Relaxed crystal structures

ScVO4 (P21/c), relaxed in r2SCAN:
{"group": "P2_1/n", "cell": {"a": 5.495, "b": 8.415, "c": 6.739, "beta": 98.01}, "sites": [["Sc", "4e", 0.274, 0.0584, 0.1191], ["V", "4e", 0.2626, 0.1867, 0.616], ["O", "4e", 0.2399, 1.0668, 0.4162], ["O", "4e", 0.4129, 0.3604, 0.555], ["O", "4e", 0.4177, 0.0909, 0.8273], ["O", "4e", -0.0164, 0.2384, 0.6674]]}

YVO4 (P21/c), relaxed in r2SCAN:
{"group": "P2_1/n", "cell": {"a": 6.71, "b": 6.997, "c": 6.571, "beta": 105.28}, "sites": [["Y", "4e", 0.273, 0.1477, 0.0896], ["V", "4e", 0.2973, 0.1611, 0.6162], ["O", "4e", 0.2532, 0.9941, 0.4149], ["O", "4e", 0.394, 0.3561, 0.5219], ["O", "4e", 0.4806, 0.0999, 0.8369], ["O", "4e", 0.1034, 0.2173, 0.7303]]}

ScVO4 (P21), relaxed in r2SCAN:
{"group": "P2_1", "cell": {"a": 5.04, "b": 4.916, "c": 5.077, "beta": 100.17}, "sites": [["Sc", "2a", 0.2644, 0.04, 0.9617], ["V", "2a", 0.6867, 0.927, 0.5197], ["O", "2a", 0.098, 0.345, 0.1545], ["O", "2a", 0.9288, 0.81, 0.3661], ["O", "2a", 0.4447, 0.731, 0.245], ["O", "2a", 0.5675, 0.2225, 0.2956]]}

ScVO4 (P21212), relaxed in r2SCAN:
{"group": "P2_12_12", "cell": {"a": 5.468, "b": 5.152, "c": 5.712}, "sites": [["Sc", "2a", 0, 0, 0.8567], ["V", "2b", 0, 0.5, 0.2613], ["O", "4c", 0.1585, 0.2869, 0.0786], ["O", "4c", 0.2467, 0.6341, 0.3915]]}
